Relaxed surfaces of Ca5Al6O14 (Cmc21)

Miller indices refer to the conventional cell with roughly a = 11.3 Å, b = 11.0 Å, c = 10.3 Å. A slab's termination, or an adsorbate's site, needn't be the most stable one. Unless it was free, the lattice is the bulk crystal's, which may come from another functional.

A (110) slab (24 Al, 20 Ca and 56 O atoms), relaxed in r2SCAN with the first 42 atoms held:
100
Lattice="7.8645 0 0 0 10.2839 0 0 0 30.8731" pbc="T T F"
O 3.652 6.83 11.989
O 0.771 6.913 12.506
Al 4.936 7.859 12.651
Ca 3.378 0.42 12.894
O 1.32 1.351 13.068
O 5.647 1.595 13.088
Al 1.337 3.089 13.086
Ca 4.092 5.042 13.353
O 7.652 3.793 13.534
O 6.028 6.737 13.479
Al 7.622 7.518 13.781
O 4.161 8.79 13.932
O 7.517 9.256 13.928
Al 6.447 2.717 14.2
O 2.512 3.613 14.292
O 5.146 3.648 14.942
Ca 5.722 10.183 15.026
Ca 1.092 0.42 15.121
O 3.573 1.109 15.381
Al 3.637 2.849 15.446
O 0.181 6.83 15.372
Al 3.618 7.991 15.427
O 7.075 1.688 15.501
O 3.682 6.251 15.492
Ca 1.533 5.042 15.847
Ca 6.163 5.562 15.752
O 2.11 8.79 15.931
O 4.743 8.755 16.581
Al 0.809 7.859 16.673
O 3.094 3.648 16.941
O 7.603 4.114 16.945
Al 7.498 2.376 17.092
O 7.468 8.935 17.339
O 1.228 1.595 17.394
Ca 3.164 10.183 17.52
O 5.936 6.493 17.805
O 1.609 6.737 17.785
Al 5.919 8.231 17.787
Ca 3.878 5.562 17.979
Al 2.319 2.717 18.223
O 6.484 1.771 18.368
O 3.603 1.688 18.884
O 0.316 6.627 7.57
Ca 1.843 4.981 7.843
O 3.981 6.16 7.755
Ca 6.316 5.594 7.893
O 2.206 8.821 7.877
Al 3.463 7.693 8.304
O 7.666 3.819 8.458
Al 0.867 7.909 8.582
O 4.674 8.69 9.021
O 3.159 3.783 9.107
Al 7.77 2.399 9.365
O 1.4 1.612 9.64
O 7.651 8.854 9.556
Ca 2.991 10.233 9.56
O 2.138 7.022 9.718
O 6.164 6.443 10.001
Al 6.075 8.218 9.968
Ca 4.105 5.461 10.147
Al 2.535 2.792 10.341
O 6.639 1.784 10.466
O 3.77 1.694 11.005
Al 5.344 2.344 11.483
O 1.699 3.811 11.526
Al 2.093 7.559 11.478
O 2.196 9.295 11.48
Ca 7.313 5.214 11.602
O 5.755 8.909 11.561
O 5.244 4.08 11.655
Ca 7.826 10.216 11.707
Ca 7.293 5.075 19.166
O 2.012 9.222 19.219
Ca 7.807 0.072 19.271
O 1.5 3.767 19.312
O 5.556 8.953 19.347
Al 5.163 2.417 19.395
O 5.059 4.153 19.393
Al 1.911 7.486 19.39
O 3.486 6.836 19.868
O 0.617 6.926 20.407
Al 4.72 7.934 20.532
Ca 3.15 0.319 20.726
O 1.091 1.301 20.872
Al 1.181 3.076 20.905
O 5.117 1.88 21.155
O 5.855 6.754 21.233
O 7.469 3.713 21.317
Ca 4.264 5.091 21.313
Al 7.349 7.541 21.508
O 4.096 8.925 21.766
O 2.581 3.548 21.852
Al 6.388 2.767 22.291
O 7.454 8.961 22.415
Al 3.793 2.552 22.569
Ca 0.939 0.452 22.98
O 5.049 3.679 22.996
Ca 5.412 10.123 23.03
O 3.274 1.018 23.118
O 6.939 1.485 23.303

A (111) slab (24 Al, 20 Ca and 56 O atoms), relaxed in r2SCAN with the first 40 atoms held:
100
Lattice="7.8645 0 0 0.203 12.9448 0 0 0 27.9256" pbc="T T F"
O 5.236 6.614 11.788
O 2.313 12.466 11.833
O 6.139 9.502 11.926
Al 1.012 11.275 11.857
Ca 5.722 1.177 11.96
O 1.812 9.708 12.059
Ca 7.473 7.586 12.184
O 4.946 12.042 12.327
Ca 1.092 1.533 12.351
Al 1.337 4.89 12.355
O 3.573 1.923 12.976
Al 6.447 3.917 13.015
Al 6.122 10.894 12.968
O 7.671 11.725 13.039
O 7.652 5.176 13.139
O 7.075 2.309 13.423
O 2.512 4.573 13.632
Ca 4.092 6.278 13.754
O 3.652 8.527 13.756
Al 2.072 9.356 13.805
Ca 3.367 12.607 13.941
Al 3.637 3.265 14.085
O 5.146 4.207 14.17
O 0.771 8.28 14.217
O 5.633 10.519 14.616
O 2.222 10.798 14.78
O 1.228 1.086 14.871
O 6.028 7.549 14.883
Al 4.936 8.943 14.907
Al 7.498 1.89 15.105
Al 7.622 7.986 15.597
Ca 7.85 11.436 15.614
Ca 1.533 4.764 15.735
O 6.484 0.635 15.751
O 3.094 2.992 15.758
O 7.603 3.36 16.044
Ca 6.163 5.235 15.975
O 3.603 0.255 16.111
Al 2.319 1.474 16.21
O 3.682 5.94 16.188
O 3.902 1.079 7.34
Ca 3.959 3.515 7.767
O 1.529 12.769 8.446
Al 5.184 0.876 8.528
Al 2.577 0.958 8.462
O 1.429 5.866 8.553
O 5.707 2.533 8.703
O 6.424 12.44 8.667
O 2.187 2.62 8.8
Al 7.883 6.633 9.105
O 7.691 8.294 9.421
Ca 1.909 9.601 9.418
Al 7.982 12.714 9.441
Ca 7.803 3.215 9.518
O 6.732 5.456 9.538
O 3.228 7.865 9.574
O 3.877 4.991 9.73
Ca 6.23 10.142 9.661
Al 2.625 6.272 9.782
O 3.905 0.636 9.947
O 3.939 10.611 10.058
O 0.322 11.149 10.255
O 7.562 1.069 10.611
Al 5.38 5.316 10.625
Ca 3.4 2.967 10.734
Al 3.798 12.084 10.924
O 1.306 3.478 11.37
O 1.699 6.3 11.364
O 5.641 3.727 11.464
Ca 4.061 8.649 11.468
O 0.12 6.465 16.52
O 4.192 8.912 16.489
O 7.529 9.319 16.732
Ca 3.325 11.014 16.726
Al 5.161 0.603 16.95
Al 3.674 7.385 17.239
O 1.364 11.788 17.545
Ca 3.717 3.975 17.718
O 1.618 1.717 17.764
O 2.16 7.625 18.046
O 4.992 1.972 18.053
O 1.568 4.703 18.121
Al 0.987 6.36 18.14
O 5.43 12.093 18.058
Ca 7.594 2.965 18.23
O 5.894 4.634 18.338
Ca 5.773 9.426 18.276
O 4.939 7.279 18.489
Al 1.27 0.211 18.624
Ca 1.21 9.67 18.629
Al 6.166 6.211 18.903
O 3.571 10.264 18.989
O 7.571 0.583 19.358
O 7.674 6.777 19.374
Al 4.106 11.774 19.525
Al 6.726 12.133 19.489
O 7.259 10.516 19.564
O 2.706 0.096 19.664
Ca 4.377 1.501 20.077
O 5.35 12.467 20.579

A (001) slab (12 Al, 10 Ca and 28 O atoms), relaxed in r2SCAN with the first 19 atoms held:
50
Lattice="7.8645 0 0 -0.203 7.8619 0 0 0 24.8693" pbc="T T F"
O 4.364 2.426 10.739
O 2.313 4.425 10.739
O 4.946 5.075 10.703
O 7.671 5.833 10.883
O 5.633 7.819 10.883
O 7.72 2.422 11.204
O 2.222 7.78 11.204
Ca 5.925 3.521 12.132
Ca 3.367 6.014 12.132
Ca 0.188 0.193 12.217
Ca 3.581 1.388 12.652
Ca 1.295 3.615 12.652
O 3.777 3.875 13.342
O 1.523 1.562 13.583
O 5.85 1.582 13.827
O 1.431 5.889 13.827
O 7.278 3.996 13.92
O 3.806 7.379 13.92
O 6.687 6.862 14.003
Ca 6.184 3.99 7.745
Ca 3.829 6.285 7.745
O 4.006 4.111 8.229
O 5.979 6.135 8.385
O 3.941 0.372 8.785
O 6.322 2.002 8.768
O 0.271 3.949 8.785
O 1.838 6.371 8.768
O 1.215 1.247 8.939
Al 2.342 0.102 9.461
Al 0.041 2.344 9.461
Al 5.163 1.148 9.73
Al 1.015 5.19 9.73
Al 3.807 3.907 9.927
Al 6.12 6.28 10.119
Al 7.7 5.584 14.501
Al 5.384 7.842 14.501
Al 6.597 2.717 14.978
Al 2.546 6.665 14.978
Al 3.844 3.945 15.094
Al 1.553 1.594 15.261
O 2.692 2.762 15.875
O 5.252 3.276 15.947
O 3.14 5.335 15.947
O 2.089 0.098 16.042
O 0.044 2.091 16.042
O 5.591 0.119 16.258
O -0.025 5.592 16.258
Ca 7.449 7.644 16.78
Ca 4.173 1.494 16.928
Ca 1.385 4.211 16.928

A (021) slab (36 Al, 30 Ca and 84 O atoms), relaxed in r2SCAN with the first 59 atoms held:
150
Lattice="11.2647 0 0 5.6324 11.6569 0 0 0 29.5467" pbc="T T F"
Al 5.632 1.887 11.724
O 11.265 6.124 12.417
Ca 9.669 10.455 12.352
Ca 12.86 10.455 12.352
O 11.265 0.273 12.46
Al 9.649 6.754 12.521
Al 12.881 6.754 12.521
Al 1.616 0.709 12.926
Al 9.649 0.709 12.926
Ca 11.265 3.764 13.046
O 5.632 7.843 13.106
O 5.632 4.919 13.269
O 8.717 5.439 13.325
O 13.812 5.439 13.325
O 9.471 8.302 13.311
O 13.059 8.302 13.311
O 5.632 1.802 13.505
O 1.794 2.227 13.772
O 9.471 2.227 13.772
Ca 3.846 3.265 13.798
Ca 7.419 3.265 13.798
O 11.265 10.659 13.948
O 8.056 11.084 13.868
O 14.473 11.084 13.868
Al 5.632 6.411 14.168
Ca 7.419 8.901 14.159
Ca 15.111 8.901 14.159
Al 5.632 0.547 14.744
Al 8.514 5.791 15.049
Al 14.015 5.791 15.049
Ca 11.265 8.554 14.991
O 4.2 6.79 15.155
O 7.065 6.79 15.155
O 11.265 4.068 15.376
Al 8.514 11.347 15.561
Al 14.015 11.347 15.561
O 4.21 0.81 15.746
O 7.055 0.81 15.746
O 3.209 4.238 15.773
O 8.056 4.238 15.773
O 5.632 9.382 15.827
O 9.842 6.569 15.877
O 12.687 6.569 15.877
Ca 1.596 2.629 16.094
Ca 9.669 2.629 16.094
Al 11.265 5.59 16.216
O 8.717 9.719 16.228
O 13.812 9.719 16.228
O 1.432 0.334 16.332
O 9.832 0.334 16.332
Al 5.632 10.959 16.566
Ca 4.037 7.871 17.194
Ca 7.228 7.871 17.194
O 5.632 3.539 17.26
O 11.265 9.345 17.302
Al 4.016 4.17 17.363
Al 7.248 4.17 17.363
Al 9.649 9.782 17.768
Al 12.881 9.782 17.768
O 5.549 8.592 7.35
Ca 10.133 1.217 7.697
Al 15.313 9.238 7.905
Al 7.028 9.202 7.977
O 14.959 10.887 7.976
O 11.166 10.483 8.221
O 5.66 2.509 8.424
O 7.229 10.807 8.405
O 11.308 4.39 8.536
Ca 5.729 6.285 8.487
O 14.377 7.946 8.496
O 7.925 7.879 8.576
Al 4.171 3.203 8.838
Ca 12.947 5.966 8.784
O 11.221 7.395 8.76
O 8.351 1.992 8.856
O 3.906 4.884 8.885
Ca 9.585 5.849 8.902
O 2.927 2.048 9.016
O 7.406 4.834 8.955
Ca 9.403 11.5 9.121
Al 7.064 3.159 9.188
Al 11.216 9.059 9.239
Ca 12.788 11.565 9.206
O 10.86 1.627 9.668
Al 11.295 3.374 9.92
Al 14.069 8.362 10.209
O 9.75 9.431 10.248
O 12.707 9.45 10.245
Al 8.416 8.327 10.251
Ca 5.934 11.153 10.394
Al 9.188 2.026 10.45
O 5.662 6.584 10.632
Al 2.599 2.224 10.742
O 15.562 9.134 10.761
O 9.795 3.623 10.876
O 8.869 6.786 10.92
O 13.679 6.809 10.912
O 5.574 0.3 11.014
O 6.946 2.912 11.021
O 12.672 3.459 10.982
O 7.05 9.123 11.014
O 2.407 0.584 11.321
O 4.169 2.894 11.303
O 8.75 0.624 11.375
Ca 3.991 5.246 11.385
Ca 7.346 5.201 11.395
Al 5.635 8.146 11.384
Ca 5.623 1.13 17.897
O 11.237 5.263 17.933
O 11.296 2.373 18.023
O 3.853 5.761 18.021
O 8.203 2.859 18.121
O 7.389 5.749 18.064
O 3.08 2.884 18.157
O 5.558 10.906 18.318
O 9.511 11.344 18.534
O 12.995 11.335 18.543
Ca 1.704 0.643 18.69
Ca 9.476 0.732 18.662
O 8.904 8.495 18.709
O 13.641 8.501 18.697
Ca 13.072 6.31 18.818
O 5.612 8.177 18.756
Al 11.236 3.834 19.006
Ca 9.295 6.208 19.403
Al 5.591 9.709 19.63
Al 2.777 3.112 19.916
Al 8.424 3.121 19.927
Ca 5.83 6.148 19.853
O 9.842 4.116 20.007
O 12.692 4.251 19.988
Al 14.152 8.644 20.432
Al 8.223 8.71 20.383
O 7.161 10.104 20.36
O 6.931 3.892 20.487
O 15.337 9.918 20.494
O 2.36 1.581 20.555
O 8.743 1.559 20.56
O 5.559 1.248 20.668
O 11.358 6.846 20.665
O 7.689 7.126 20.742
Al 5.556 2.947 20.773
O 4.125 3.87 20.771
Ca 9.316 11.561 20.836
Ca 13.069 11.573 20.841
O 14.361 6.976 20.867
Al 11.205 8.49 21.035
O 9.724 9.305 21.232
O 12.673 9.341 21.232
Ca 12.955 5.636 21.702
